Relaxed structures from a DFT study of Mo on Pt's site in free-standing monolayer 1T-PtSe2

They can include metastable forms and reference structures, such as a clean host or a free molecule. Learned potentials proposed many of the starting structures, and made any amorphous part.

A slab (MoPt24Se50, charge +2), relaxed in r2SCAN+rVV10:
75
Lattice="18.4222 0 0 -9.2111 15.9541 0 0 0 19" pbc="T T F"
Se 9.277 13.719 7.862
Se 1.775 1.042 8.11
Se 16.686 0.94 8.219
Se 5.424 1.028 8.198
Se 9.19 1.044 8.172
Se 12.938 1.038 8.197
Se -0.004 4.234 8.154
Se 7.349 4.248 8.164
Se 11.069 4.24 8.169
Se 14.782 4.213 8.191
Se 3.672 4.266 8.151
Se -1.828 7.437 8.181
Se 12.916 7.45 8.18
Se 1.846 7.453 8.179
Se 5.523 7.479 8.185
Se 9.219 7.46 8.16
Se -3.674 10.642 8.183
Se 0.008 10.634 8.19
Se 3.698 10.655 8.18
Se 7.389 10.695 8.169
Se 11.065 10.692 8.181
Se -5.535 13.83 8.157
Se -1.86 13.807 8.183
Se 1.858 13.815 8.187
Se 5.559 13.861 8.164
Pt 11.056 0.002 9.494
Pt -1.791 3.108 9.501
Pt 1.833 3.16 9.454
Pt 5.503 3.179 9.482
Pt 9.205 3.186 9.483
Pt 12.912 3.177 9.503
Pt -3.665 6.355 9.498
Pt 0.009 6.363 9.493
Pt 3.686 6.383 9.497
Pt 7.37 6.385 9.484
Pt 11.062 6.375 9.487
Pt -5.528 9.581 9.498
Pt -1.836 9.565 9.506
Pt 1.855 9.578 9.507
Pt 5.555 9.612 9.502
Pt 9.224 9.587 9.484
Pt -7.402 12.827 9.499
Pt -3.699 12.763 9.51
Pt 0.001 12.767 9.505
Pt 3.712 12.781 9.509
Pt 7.445 12.841 9.47
Mo -8.948 15.501 9.502
Pt -5.627 15.931 9.526
Pt 5.562 15.949 9.544
Pt -1.886 15.952 9.488
Se 0.06 1.977 10.782
Se 3.645 2.12 10.831
Se 7.351 2.128 10.809
Se 11.048 2.131 10.813
Se 14.761 2.123 10.845
Se -1.823 5.263 10.808
Se 1.85 5.273 10.798
Se 5.535 5.301 10.803
Se 9.213 5.312 10.8
Se 12.899 5.304 10.815
Se -3.693 8.497 10.815
Se 0.011 8.493 10.823
Se 3.717 8.521 10.818
Se 7.399 8.516 10.808
Se 11.047 8.505 10.811
Se -5.574 11.72 10.816
Se -1.852 11.704 10.832
Se 1.863 11.717 10.825
Se 9.217 11.709 10.84
Se 5.613 11.772 10.795
Se -3.738 14.906 10.825
Se -0.023 14.914 10.805
Se 3.684 14.908 10.843
Se 7.423 14.939 10.89
Se -7.302 14.783 11.138

A slab (MoPt24Se50, charge +2, net moment 2 μB), relaxed in r2SCAN+rVV10:
75
Lattice="18.4222 0 0 -9.2111 15.9541 0 0 0 19" pbc="T T F"
Se 1.886 1.058 7.912
Se 9.225 13.76 7.918
Se 9.213 1.044 8.044
Se -0.003 4.249 8
Se 7.368 4.235 8.02
Se 11.078 4.245 8.033
Se 3.684 4.257 8.007
Se 1.837 7.447 8.041
Se 5.514 7.449 8.034
Se -1.838 7.46 8.037
Se 9.218 7.452 8.018
Se 12.902 7.471 8.038
Se 7.36 10.625 8.017
Se 5.539 13.831 8.041
Se 5.451 1.022 8.068
Se 12.953 1.046 8.075
Se 14.774 4.252 8.057
Se 0.002 10.639 8.06
Se 3.683 10.643 8.054
Se -3.68 10.663 8.064
Se 11.047 10.721 8.074
Se -5.537 13.829 8.065
Se -1.855 13.813 8.064
Se 1.852 13.821 8.058
Se 16.753 0.967 8.189
Pt 1.846 3.173 9.302
Pt 5.52 3.181 9.345
Pt -0.005 6.369 9.348
Pt 7.372 6.374 9.34
Pt 11.06 6.381 9.349
Pt 9.213 9.575 9.349
Pt 7.384 12.744 9.332
Pt 7.351 0 9.369
Pt 11.074 0 9.374
Pt -1.806 3.161 9.365
Pt 9.224 3.183 9.354
Pt 12.922 3.192 9.375
Pt -3.683 6.391 9.362
Pt 3.679 6.371 9.355
Pt -5.538 9.597 9.371
Pt -1.842 9.575 9.379
Pt 1.845 9.566 9.375
Pt 5.528 9.57 9.365
Pt -7.398 12.828 9.423
Pt -3.692 12.772 9.404
Pt 0.004 12.765 9.382
Pt 3.698 12.766 9.379
Pt -5.601 15.943 9.414
Pt 5.601 15.939 9.399
Mo -8.731 15.65 9.486
Se 0.061 2.035 10.635
Se 3.661 2.15 10.695
Se 7.368 2.136 10.678
Se 11.068 2.134 10.689
Se 14.773 2.122 10.706
Se -1.848 5.301 10.675
Se 1.831 5.273 10.661
Se 5.535 5.301 10.662
Se 9.218 5.314 10.667
Se 12.895 5.323 10.688
Se -3.703 8.514 10.686
Se -0.004 8.487 10.693
Se 3.692 8.492 10.692
Se 7.386 8.496 10.666
Se 11.045 8.505 10.68
Se -5.558 11.712 10.719
Se -1.845 11.705 10.717
Se 1.854 11.701 10.701
Se 5.558 11.705 10.687
Se 9.187 11.689 10.712
Se -3.708 14.919 10.714
Se -0.001 14.91 10.684
Se 3.717 14.901 10.698
Se 7.485 14.856 10.674
Se -7.168 14.775 11.088

A slab (MoPt24Se50, net moment 2 μB), relaxed in r2SCAN+rVV10:
75
Lattice="18.4222 0 0 -9.2111 15.9541 0 0 0 19" pbc="T T F"
Se 16.524 1.207 7.968
Se 14.72 4.298 8.136
Se 9.135 13.749 8.121
Se 1.763 1.04 8.199
Se 5.51 1.048 8.176
Se 9.244 1.045 8.178
Se 12.994 1.036 8.19
Se 3.659 4.231 8.175
Se 7.363 4.228 8.171
Se 11.061 4.238 8.161
Se 0.003 4.286 8.159
Se 5.518 7.426 8.163
Se 9.203 7.428 8.161
Se -1.85 7.468 8.17
Se 1.834 7.455 8.175
Se 12.885 7.46 8.164
Se -3.7 10.648 8.168
Se -0.001 10.648 8.173
Se 3.684 10.644 8.187
Se 7.356 10.619 8.179
Se 11.037 10.638 8.17
Se -5.565 13.834 8.17
Se -1.845 13.83 8.165
Se 1.872 13.827 8.174
Se 5.567 13.805 8.191
Pt 3.633 0 9.493
Pt 7.369 -0.001 9.49
Pt 11.11 -0.001 9.495
Pt 14.877 0 9.5
Mo 18.087 0.004 9.502
Pt -1.856 3.245 9.453
Pt 1.804 3.182 9.506
Pt 5.508 3.175 9.496
Pt 9.217 3.177 9.492
Pt 12.916 3.188 9.48
Pt -3.693 6.404 9.489
Pt -0.008 6.4 9.498
Pt 3.669 6.367 9.49
Pt 7.361 6.36 9.487
Pt 11.051 6.373 9.483
Pt 5.517 9.549 9.499
Pt -1.851 9.593 9.494
Pt 1.839 9.58 9.502
Pt 9.203 9.553 9.491
Pt 12.88 9.587 9.493
Pt 7.354 12.707 9.547
Pt -3.704 12.779 9.484
Pt 0.006 12.776 9.49
Pt 3.705 12.765 9.513
Pt 11.014 12.773 9.487
Se 3.652 2.12 10.817
Se 7.366 2.122 10.814
Se 11.079 2.127 10.814
Se 14.777 2.149 10.808
Se -1.855 5.338 10.813
Se 1.828 5.32 10.819
Se 5.513 5.305 10.812
Se 9.209 5.305 10.809
Se 12.894 5.312 10.801
Se -3.693 8.529 10.821
Se -0.01 8.528 10.824
Se 3.672 8.493 10.821
Se 7.361 8.482 10.815
Se 11.047 8.497 10.81
Se -5.549 11.723 10.81
Se -1.849 11.725 10.809
Se 1.845 11.714 10.825
Se 9.216 11.664 10.836
Se -7.445 14.915 10.795
Se -3.7 14.904 10.805
Se 0.029 14.906 10.806
Se 3.779 14.916 10.805
Se -0.071 2.211 10.883
Se 5.506 11.651 10.858
Se 7.313 14.746 11.032

A slab (MoPt24Se50), relaxed in r2SCAN+rVV10:
75
Lattice="18.4222 0 0 -9.2111 15.9541 0 0 0 19" pbc="T T F"
Se 16.411 1.161 7.945
Se 12.922 1.042 8.321
Se 7.381 4.243 8.347
Se 11.064 4.248 8.338
Se 14.77 4.243 8.321
Se 0.032 4.26 8.311
Se 3.718 4.278 8.319
Se 5.539 7.438 8.324
Se 9.227 7.441 8.347
Se -1.846 7.45 8.334
Se 1.833 7.455 8.343
Se -0.018 10.647 8.34
Se 3.672 10.639 8.343
Se 7.365 10.596 8.319
Se -3.707 10.651 8.345
Se -1.867 13.839 8.345
Se 1.836 13.828 8.334
Se 5.538 13.798 8.311
Se -5.583 13.86 8.347
Se 1.76 1.107 8.365
Se 5.5 1.062 8.361
Se 9.216 1.05 8.361
Se 12.91 7.448 8.361
Se 11.042 10.661 8.361
Se 9.132 13.877 8.363
Mo 17.965 0.264 9.567
Pt -1.801 3.124 9.595
Pt 12.92 3.177 9.645
Pt 5.604 15.952 9.596
Pt 3.605 0.027 9.667
Pt 7.349 0.005 9.677
Pt 1.856 3.224 9.68
Pt 5.522 3.194 9.672
Pt 9.222 3.184 9.673
Pt -3.668 6.361 9.662
Pt 0.002 6.379 9.656
Pt 3.691 6.396 9.655
Pt 7.376 6.378 9.661
Pt 11.065 6.376 9.673
Pt -1.858 9.581 9.661
Pt 1.83 9.579 9.663
Pt 5.518 9.56 9.654
Pt 9.206 9.576 9.671
Pt 12.881 9.588 9.677
Pt 7.347 12.736 9.679
Pt -3.723 12.786 9.66
Pt -0.016 12.773 9.661
Pt 3.688 12.764 9.656
Pt 10.99 12.82 9.666
Pt 1.868 15.951 9.662
Se -1.818 5.232 10.942
Se 3.771 14.912 10.942
Se -7.536 14.987 10.926
Se 3.677 2.141 11.001
Se 7.369 2.133 10.999
Se 11.085 2.126 10.985
Se 14.785 2.101 10.954
Se 5.526 5.329 10.982
Se 9.219 5.314 10.989
Se 12.912 5.292 10.984
Se 1.856 5.352 10.991
Se -3.687 8.496 10.987
Se -0.016 8.508 10.984
Se 3.673 8.516 10.989
Se 7.359 8.505 10.981
Se 11.049 8.506 10.998
Se -5.571 11.733 10.98
Se -1.868 11.715 10.979
Se 1.835 11.714 10.983
Se 5.505 11.672 10.99
Se 9.195 11.7 11
Se -3.735 14.913 10.981
Se 0.01 14.899 10.987
Se 0.033 2.179 11.055
Se 7.342 14.836 11.055

A slab (MoPt24Se50, net moment 4 μB), relaxed in r2SCAN+rVV10:
75
Lattice="18.4222 0 0 -9.2111 15.9541 0 0 0 19" pbc="T T F"
Se 1.9 1.132 8.102
Se 16.514 1.109 8.071
Se 9.188 13.742 8.109
Se 5.508 1.06 8.184
Se 9.21 1.057 8.176
Se 12.906 1.054 8.164
Se 7.377 4.246 8.173
Se 11.062 4.246 8.173
Se 0.014 4.27 8.162
Se 3.698 4.269 8.165
Se 14.745 4.257 8.159
Se 5.533 7.441 8.17
Se 9.219 7.437 8.173
Se 12.897 7.447 8.175
Se -1.842 7.453 8.174
Se 1.843 7.454 8.178
Se -3.697 10.649 8.182
Se -0.007 10.642 8.177
Se 3.682 10.634 8.18
Se 7.365 10.618 8.172
Se 11.046 10.646 8.187
Se -5.559 13.84 8.195
Se -1.86 13.83 8.181
Se 1.842 13.824 8.175
Se 5.532 13.808 8.169
Mo 0 0 9.5
Pt 3.65 0.012 9.521
Pt 7.357 0.003 9.503
Pt -1.819 3.181 9.473
Pt 1.854 3.218 9.494
Pt 5.525 3.193 9.497
Pt 9.219 3.184 9.499
Pt 12.916 3.18 9.487
Pt -3.677 6.377 9.495
Pt 0.002 6.389 9.499
Pt 3.687 6.388 9.499
Pt 7.374 6.375 9.495
Pt 11.061 6.374 9.499
Pt -1.85 9.58 9.501
Pt 1.837 9.578 9.504
Pt 5.524 9.565 9.501
Pt 9.209 9.565 9.5
Pt 12.888 9.577 9.504
Pt 7.357 12.735 9.506
Pt -3.705 12.774 9.512
Pt -0.008 12.769 9.5
Pt 3.686 12.761 9.502
Pt 11.03 12.772 9.527
Pt 5.562 15.941 9.479
Pt 1.854 15.951 9.496
Se 3.679 2.145 10.831
Se 7.37 2.129 10.824
Se 11.071 2.123 10.818
Se 14.77 2.113 10.805
Se -1.835 5.307 10.813
Se 1.846 5.335 10.827
Se 5.529 5.319 10.819
Se 9.218 5.311 10.822
Se 12.908 5.305 10.817
Se -3.686 8.506 10.824
Se -0.008 8.516 10.826
Se 3.678 8.512 10.829
Se 7.368 8.499 10.821
Se 11.053 8.5 10.825
Se -5.534 11.696 10.84
Se -1.851 11.707 10.826
Se 1.835 11.707 10.826
Se 5.513 11.684 10.834
Se 9.196 11.683 10.838
Se -3.695 14.899 10.836
Se 0.001 14.896 10.823
Se 3.703 14.893 10.815
Se 0.023 2.212 10.891
Se -7.303 14.844 10.929
Se 7.311 14.821 10.898

A slab (MoPt24Se50, charge +1, net moment 1 μB), relaxed in r2SCAN+rVV10:
75
Lattice="18.4222 0 0 -9.2111 15.9541 0 0 0 19" pbc="T T F"
Se 16.416 1.158 7.92
Se 9.219 1.045 8.325
Se 12.932 1.037 8.294
Se 1.755 1.083 8.313
Se 5.502 1.056 8.322
Se 3.664 4.242 8.32
Se 7.368 4.244 8.309
Se 11.068 4.246 8.3
Se 14.779 4.237 8.294
Se 0.03 4.252 8.288
Se -1.839 7.447 8.313
Se 5.524 7.447 8.303
Se 12.915 7.448 8.326
Se 1.826 7.451 8.323
Se 9.22 7.451 8.309
Se -3.697 10.648 8.319
Se -0.012 10.643 8.323
Se 3.672 10.647 8.323
Se 7.37 10.66 8.32
Se 11.047 10.662 8.322
Se -1.859 13.832 8.319
Se 1.842 13.824 8.313
Se 5.544 13.802 8.288
Se -5.571 13.853 8.308
Se 9.151 13.893 8.313
Mo 17.98 0.255 9.529
Pt 3.61 0.022 9.626
Pt 7.351 0.003 9.644
Pt 14.826 0 9.582
Pt -1.798 3.115 9.582
Pt 5.519 3.19 9.637
Pt 9.217 3.186 9.631
Pt 12.917 3.179 9.611
Pt -3.669 6.36 9.634
Pt -0.001 6.374 9.639
Pt 3.682 6.381 9.631
Pt 7.371 6.38 9.626
Pt 11.06 6.379 9.631
Pt -1.854 9.578 9.64
Pt 1.835 9.577 9.645
Pt 5.526 9.574 9.631
Pt 9.208 9.58 9.637
Pt 12.884 9.586 9.644
Pt -3.717 12.783 9.631
Pt -0.01 12.771 9.64
Pt 3.691 12.769 9.639
Pt 10.997 12.817 9.626
Pt 1.869 15.952 9.633
Pt 1.835 3.197 9.665
Pt 7.36 12.766 9.665
Se 11.078 2.135 10.946
Se 14.767 2.111 10.937
Se -1.826 5.23 10.924
Se 9.214 5.317 10.947
Se 12.902 5.293 10.946
Se -5.574 11.733 10.946
Se -3.737 14.915 10.946
Se 3.77 14.921 10.924
Se -7.529 14.983 10.893
Se 3.674 2.131 10.973
Se 7.367 2.137 10.958
Se 1.85 5.329 10.975
Se 5.528 5.323 10.953
Se -3.691 8.493 10.958
Se -0.011 8.501 10.965
Se 3.688 8.507 10.955
Se 7.366 8.506 10.953
Se 11.044 8.506 10.958
Se -1.867 11.714 10.956
Se 1.844 11.713 10.965
Se 5.521 11.687 10.975
Se 9.203 11.707 10.973
Se 0.011 14.905 10.958
Se 0.012 2.173 11.08
Se 7.335 14.858 11.08

A slab (MoPt24Se50, charge +1, net moment 3 μB), relaxed in r2SCAN+rVV10:
75
Lattice="18.4222 0 0 -9.2111 15.9541 0 0 0 19" pbc="T T F"
Se 16.512 1.2 7.965
Se 14.727 4.298 8.142
Se -5.549 13.846 8.141
Se 9.12 13.753 8.082
Se 1.759 1.003 8.203
Se 5.526 1.042 8.184
Se 9.249 1.048 8.18
Se 12.988 1.038 8.188
Se 3.65 4.196 8.198
Se 7.357 4.226 8.18
Se 11.058 4.248 8.16
Se 0.01 4.255 8.174
Se 1.833 7.435 8.184
Se 5.508 7.416 8.169
Se 9.197 7.437 8.161
Se -1.841 7.458 8.181
Se 12.888 7.469 8.167
Se 0.001 10.639 8.179
Se 3.677 10.635 8.19
Se 7.35 10.626 8.169
Se -3.693 10.653 8.165
Se 11.039 10.655 8.158
Se -1.83 13.83 8.164
Se 1.871 13.82 8.181
Se 5.553 13.806 8.184
Pt 3.652 -0.001 9.498
Pt 11.112 -0.002 9.497
Pt 14.865 -0.001 9.5
Pt 1.797 3.138 9.542
Pt -1.861 3.228 9.461
Pt 5.514 3.161 9.516
Pt 9.22 3.183 9.494
Pt 12.912 3.194 9.477
Pt 3.667 6.347 9.502
Pt -3.694 6.405 9.495
Pt -0.006 6.38 9.511
Pt 7.359 6.363 9.492
Pt 11.048 6.385 9.483
Pt 5.517 9.546 9.497
Pt -5.545 9.604 9.488
Pt -1.852 9.588 9.498
Pt 1.837 9.566 9.508
Pt 9.205 9.571 9.48
Pt 7.35 12.722 9.535
Pt -3.697 12.79 9.476
Pt 0.009 12.768 9.498
Pt 3.701 12.757 9.518
Pt 11.007 12.813 9.453
Pt -1.823 15.952 9.496
Mo 8.853 15.952 9.501
Se 7.382 2.121 10.828
Se 11.081 2.132 10.813
Se 14.763 2.147 10.814
Se -1.861 5.326 10.825
Se 1.829 5.297 10.834
Se 5.519 5.298 10.826
Se 9.212 5.312 10.811
Se 12.887 5.317 10.802
Se -3.704 8.536 10.821
Se -0.014 8.515 10.83
Se 3.677 8.481 10.824
Se 7.37 8.493 10.811
Se 11.044 8.516 10.807
Se -1.855 11.725 10.811
Se 1.846 11.702 10.833
Se 9.221 11.694 10.821
Se -5.561 11.754 10.794
Se -7.449 14.946 10.795
Se -3.684 14.908 10.809
Se 0.037 14.902 10.813
Se 3.776 14.912 10.809
Se 3.664 2.106 10.853
Se -0.089 2.201 10.916
Se 5.515 11.652 10.853
Se 7.299 14.748 11.035

A slab (MoPt24Se50, charge +1, net moment 1 μB), relaxed in HSE06:
75
Lattice="18.4601 0 0 -9.23 15.9869 0 0 0 19" pbc="T T F"
Se 16.46 1.155 7.93
Se 12.966 1.037 8.321
Se 1.761 1.09 8.336
Se 14.814 4.24 8.321
Se 0.03 4.261 8.318
Se 7.384 4.252 8.341
Se 11.092 4.254 8.331
Se -1.842 7.462 8.344
Se 5.535 7.463 8.335
Se 9.239 7.466 8.341
Se 5.556 13.83 8.32
Se -5.583 13.881 8.339
Se 1.847 13.851 8.345
Se 9.166 13.917 8.336
Se 9.24 1.046 8.358
Se 5.514 1.058 8.354
Se 3.67 4.25 8.351
Se 1.83 7.466 8.354
Se 12.944 7.462 8.358
Se -3.705 10.67 8.352
Se -0.012 10.665 8.355
Se 3.68 10.67 8.355
Se 7.385 10.685 8.353
Se 11.07 10.682 8.354
Se -1.862 13.86 8.352
Mo 18.018 0.254 9.525
Pt 3.615 0.023 9.633
Pt 14.859 -0.001 9.588
Pt -1.8 3.12 9.588
Pt 5.531 3.196 9.646
Pt 9.237 3.192 9.64
Pt 12.946 3.184 9.617
Pt -3.675 6.37 9.641
Pt 0 6.386 9.648
Pt 3.69 6.395 9.64
Pt 7.387 6.393 9.635
Pt 11.084 6.391 9.64
Pt -1.858 9.597 9.65
Pt 5.537 9.594 9.642
Pt 9.227 9.599 9.647
Pt -3.726 12.809 9.641
Pt 3.699 12.794 9.65
Pt 11.018 12.844 9.634
Pt 1.877 15.985 9.642
Pt 7.368 0.003 9.654
Pt 1.839 3.204 9.673
Pt 1.839 9.596 9.654
Pt 12.911 9.605 9.654
Pt -0.01 12.797 9.65
Pt 7.375 12.792 9.675
Se 7.383 2.142 10.945
Se 11.104 2.139 10.932
Se 14.801 2.113 10.92
Se -1.827 5.232 10.91
Se 5.539 5.334 10.94
Se 9.234 5.327 10.934
Se 12.93 5.301 10.932
Se -3.698 8.507 10.945
Se 3.696 8.524 10.943
Se 7.381 8.523 10.941
Se 11.067 8.522 10.945
Se -1.871 11.738 10.944
Se -5.587 11.757 10.934
Se -3.746 14.947 10.933
Se 0.014 14.936 10.945
Se -7.555 15.02 10.87
Se 3.785 14.954 10.911
Se 3.681 2.136 10.958
Se 1.853 5.339 10.963
Se -0.011 8.518 10.952
Se 1.848 11.737 10.953
Se 5.533 11.712 10.965
Se 9.221 11.731 10.96
Se 0.014 2.17 11.069
Se 7.358 14.89 11.07

A slab (MoPt24Se50, charge -1, net moment 3 μB), relaxed in r2SCAN+rVV10:
75
Lattice="18.4222 0 0 -9.2111 15.9541 0 0 0 19" pbc="T T F"
Se 1.915 1.106 8.112
Se 16.507 1.107 8.111
Se 9.211 13.742 8.111
Se 5.535 1.067 8.171
Se 9.211 1.069 8.171
Se 12.887 1.067 8.17
Se 0 4.255 8.183
Se 3.692 4.26 8.172
Se 7.372 4.256 8.174
Se 11.05 4.257 8.174
Se 14.731 4.26 8.17
Se -1.844 7.444 8.175
Se 1.844 7.444 8.176
Se 5.531 7.442 8.171
Se 9.211 7.441 8.174
Se 12.891 7.443 8.171
Se -3.687 10.636 8.175
Se 0 10.636 8.171
Se 3.686 10.635 8.175
Se 7.368 10.626 8.17
Se 11.055 10.627 8.171
Se -5.526 13.827 8.183
Se -1.843 13.829 8.175
Se 1.843 13.829 8.175
Se 5.526 13.826 8.181
Mo -0.001 0.001 9.5
Pt 3.694 0 9.5
Pt 7.37 0 9.499
Pt 11.053 0 9.498
Pt 14.728 0 9.499
Pt -1.847 3.2 9.5
Pt 1.847 3.2 9.5
Pt 5.526 3.191 9.497
Pt 9.211 3.191 9.5
Pt 12.896 3.191 9.496
Pt -3.685 6.382 9.499
Pt 0 6.382 9.502
Pt 3.685 6.382 9.499
Pt 7.369 6.381 9.5
Pt 11.053 6.381 9.5
Pt -5.526 9.572 9.499
Pt -1.842 9.573 9.497
Pt 1.842 9.573 9.497
Pt 5.526 9.572 9.498
Pt 9.211 9.573 9.496
Pt -7.364 12.755 9.5
Pt -3.684 12.764 9.502
Pt 0 12.763 9.497
Pt 3.684 12.763 9.501
Pt 7.364 12.755 9.499
Se 3.685 2.128 10.817
Se 7.369 2.125 10.823
Se 11.054 2.125 10.822
Se 14.737 2.127 10.816
Se -1.844 5.328 10.828
Se 1.844 5.328 10.828
Se 5.525 5.319 10.823
Se 9.211 5.318 10.826
Se 12.898 5.318 10.822
Se -3.68 8.512 10.827
Se 0 8.513 10.824
Se 3.68 8.512 10.827
Se 7.367 8.51 10.822
Se 11.055 8.51 10.822
Se -5.519 11.694 10.828
Se -1.838 11.698 10.824
Se 1.839 11.698 10.823
Se 5.519 11.694 10.826
Se 9.211 11.699 10.816
Se -3.675 14.887 10.828
Se 0 14.885 10.826
Se 3.676 14.887 10.826
Se 0 2.213 10.889
Se -7.295 14.848 10.889
Se 7.295 14.848 10.888

A slab (MoPt24Se50, charge -2, net moment 2 μB), relaxed in r2SCAN+rVV10:
75
Lattice="18.4222 0 0 -9.2111 15.9541 0 0 0 19" pbc="T T F"
Se 1.914 1.107 8.111
Se 16.505 1.106 8.114
Se 9.209 13.744 8.111
Se 5.533 1.075 8.175
Se 9.212 1.066 8.172
Se 12.888 1.075 8.179
Se 0 4.245 8.175
Se 3.695 4.257 8.176
Se 7.372 4.257 8.197
Se 11.053 4.255 8.197
Se 14.724 4.255 8.179
Se -1.842 7.446 8.163
Se 1.835 7.445 8.158
Se 5.532 7.442 8.174
Se 9.211 7.441 8.196
Se 12.894 7.443 8.171
Se -3.685 10.641 8.155
Se -0.003 10.638 8.163
Se 3.682 10.641 8.158
Se 7.372 10.626 8.175
Se 11.047 10.625 8.174
Se -5.536 13.832 8.169
Se -1.847 13.825 8.155
Se 1.842 13.827 8.162
Se 5.535 13.833 8.174
Mo -0.001 0.001 9.502
Pt 3.695 0 9.498
Pt 7.372 -0.001 9.497
Pt 11.049 0.001 9.502
Pt 14.726 0.001 9.502
Pt -1.849 3.2 9.502
Pt 1.848 3.201 9.5
Pt 5.523 3.191 9.509
Pt 9.213 3.181 9.514
Pt 12.899 3.189 9.514
Pt 0.001 6.379 9.491
Pt 3.686 6.385 9.5
Pt 7.362 6.386 9.515
Pt 11.063 6.385 9.514
Pt 14.734 6.384 9.502
Pt -5.525 9.571 9.497
Pt -1.853 9.569 9.485
Pt 1.848 9.569 9.483
Pt 5.525 9.57 9.499
Pt 9.21 9.576 9.508
Pt -7.363 12.755 9.497
Pt -3.689 12.766 9.485
Pt -0.003 12.774 9.485
Pt 3.687 12.764 9.489
Pt 7.363 12.753 9.499
Se 3.676 2.122 10.826
Se 7.368 2.128 10.836
Se 11.057 2.13 10.844
Se 14.746 2.122 10.832
Se -1.836 5.33 10.825
Se 1.839 5.329 10.824
Se 5.529 5.313 10.841
Se 9.213 5.317 10.835
Se 12.895 5.314 10.844
Se -3.683 8.512 10.827
Se -0.001 8.514 10.803
Se 3.678 8.513 10.824
Se 7.374 8.51 10.84
Se 11.053 8.509 10.835
Se -5.514 11.7 10.82
Se -1.843 11.701 10.802
Se 1.838 11.699 10.802
Se 5.515 11.698 10.822
Se 9.211 11.71 10.825
Se -3.678 14.88 10.82
Se -0.002 14.888 10.828
Se 3.677 14.879 10.824
Se 0.001 2.211 10.889
Se -7.296 14.849 10.887
Se 7.296 14.848 10.889

A slab (MoPt24Se50, charge -2, net moment 2 μB), relaxed in HSE06:
75
Lattice="18.4601 0 0 -9.23 15.9869 0 0 0 19" pbc="T T F"
Se 1.926 1.113 8.133
Se 16.535 1.113 8.131
Se 9.231 13.763 8.131
Se 5.547 1.077 8.197
Se 9.229 1.068 8.193
Se 12.914 1.077 8.195
Se 0.001 4.254 8.197
Se 3.705 4.265 8.199
Se 7.387 4.265 8.22
Se 11.073 4.265 8.22
Se 14.755 4.266 8.198
Se -1.843 7.459 8.183
Se 1.844 7.459 8.183
Se 5.54 7.458 8.196
Se 9.23 7.457 8.22
Se 12.92 7.459 8.197
Se 7.389 10.645 8.196
Se 11.072 10.646 8.198
Se -3.69 10.662 8.182
Se 0.001 10.659 8.188
Se 3.69 10.662 8.182
Se -5.546 13.86 8.196
Se -1.848 13.853 8.183
Se 1.848 13.852 8.182
Se 5.546 13.86 8.193
Mo -0.001 0 9.5
Pt 3.705 0 9.5
Pt 7.388 0.001 9.5
Pt 11.073 0.001 9.499
Pt 14.755 0 9.498
Pt -1.852 3.209 9.5
Pt 1.853 3.209 9.501
Pt 5.536 3.196 9.511
Pt 9.23 3.187 9.515
Pt 12.924 3.196 9.509
Pt -3.693 6.398 9.501
Pt 0 6.393 9.491
Pt 3.694 6.398 9.501
Pt 7.376 6.399 9.516
Pt 11.084 6.399 9.516
Pt -5.535 9.59 9.501
Pt -1.855 9.587 9.486
Pt 1.855 9.587 9.486
Pt 5.536 9.589 9.5
Pt 9.23 9.595 9.51
Pt -7.377 12.778 9.5
Pt -3.694 12.79 9.491
Pt 0 12.799 9.486
Pt 3.695 12.791 9.489
Pt 7.377 12.778 9.497
Se 3.685 2.127 10.805
Se 7.382 2.134 10.819
Se 11.079 2.135 10.818
Se 14.776 2.126 10.803
Se -1.841 5.341 10.804
Se 1.841 5.342 10.804
Se 5.538 5.326 10.82
Se 9.231 5.33 10.814
Se 12.921 5.326 10.818
Se -3.69 8.527 10.808
Se 0 8.53 10.781
Se 3.69 8.528 10.807
Se 7.389 8.527 10.819
Se 11.072 8.527 10.819
Se -5.525 11.722 10.804
Se -1.843 11.722 10.781
Se 1.844 11.722 10.781
Se 5.527 11.722 10.801
Se 9.229 11.733 10.803
Se -3.683 14.911 10.803
Se 0.001 14.919 10.804
Se 3.684 14.911 10.8
Se 0 2.224 10.869
Se -7.303 14.875 10.868
Se 7.302 14.874 10.866

A slab (MoPt24Se50, charge +1, net moment 1 μB), relaxed in HSE06:
75
Lattice="18.4601 0 0 -9.23 15.9869 0 0 0 19" pbc="T T F"
Se 16.467 1.145 7.93
Se 9.244 1.039 8.349
Se 12.97 1.03 8.316
Se 1.761 1.083 8.332
Se 5.516 1.052 8.346
Se 3.67 4.244 8.349
Se 7.386 4.246 8.333
Se 11.095 4.247 8.322
Se 14.819 4.232 8.316
Se 0.032 4.256 8.318
Se -1.837 7.455 8.341
Se 5.536 7.457 8.333
Se 9.241 7.459 8.333
Se 12.948 7.454 8.349
Se -3.7 10.662 8.345
Se 7.386 10.678 8.349
Se 11.073 10.675 8.346
Se 1.851 13.843 8.342
Se 5.557 13.823 8.318
Se -5.581 13.874 8.331
Se -1.858 13.853 8.345
Se 9.168 13.911 8.332
Se 1.832 7.46 8.356
Se -0.007 10.657 8.354
Se 3.682 10.663 8.356
Mo 18.021 0.247 9.528
Pt 3.618 0.016 9.626
Pt -1.798 3.114 9.587
Pt 5.533 3.19 9.64
Pt 9.24 3.186 9.63
Pt 12.948 3.177 9.61
Pt -3.672 6.363 9.636
Pt 0.002 6.38 9.649
Pt 3.692 6.388 9.64
Pt 7.389 6.386 9.629
Pt 11.087 6.385 9.63
Pt -1.855 9.59 9.647
Pt 5.54 9.587 9.64
Pt 9.23 9.592 9.64
Pt 12.914 9.598 9.645
Pt -3.723 12.802 9.633
Pt -0.007 12.791 9.647
Pt 3.702 12.787 9.649
Pt 11.021 12.837 9.626
Pt -1.86 15.983 9.645
Pt 1.879 15.978 9.636
Pt 5.63 15.979 9.587
Pt 1.841 3.197 9.671
Pt 1.842 9.59 9.656
Pt 7.378 12.785 9.672
Se 7.386 2.135 10.936
Se 11.106 2.133 10.924
Se 14.801 2.107 10.917
Se -1.827 5.226 10.908
Se 5.544 5.326 10.936
Se 9.237 5.32 10.925
Se 12.931 5.295 10.924
Se -3.697 8.5 10.939
Se 3.699 8.517 10.944
Se 7.385 8.515 10.936
Se 11.07 8.515 10.936
Se -1.87 11.732 10.939
Se -5.584 11.75 10.925
Se -3.743 14.94 10.924
Se 0.016 14.931 10.938
Se 3.786 14.948 10.908
Se -7.55 15.011 10.866
Se 3.685 2.128 10.953
Se 1.856 5.332 10.963
Se -0.009 8.512 10.953
Se 1.849 11.732 10.953
Se 5.536 11.706 10.963
Se 9.225 11.723 10.953
Se 0.017 2.163 11.069
Se 7.359 14.882 11.07
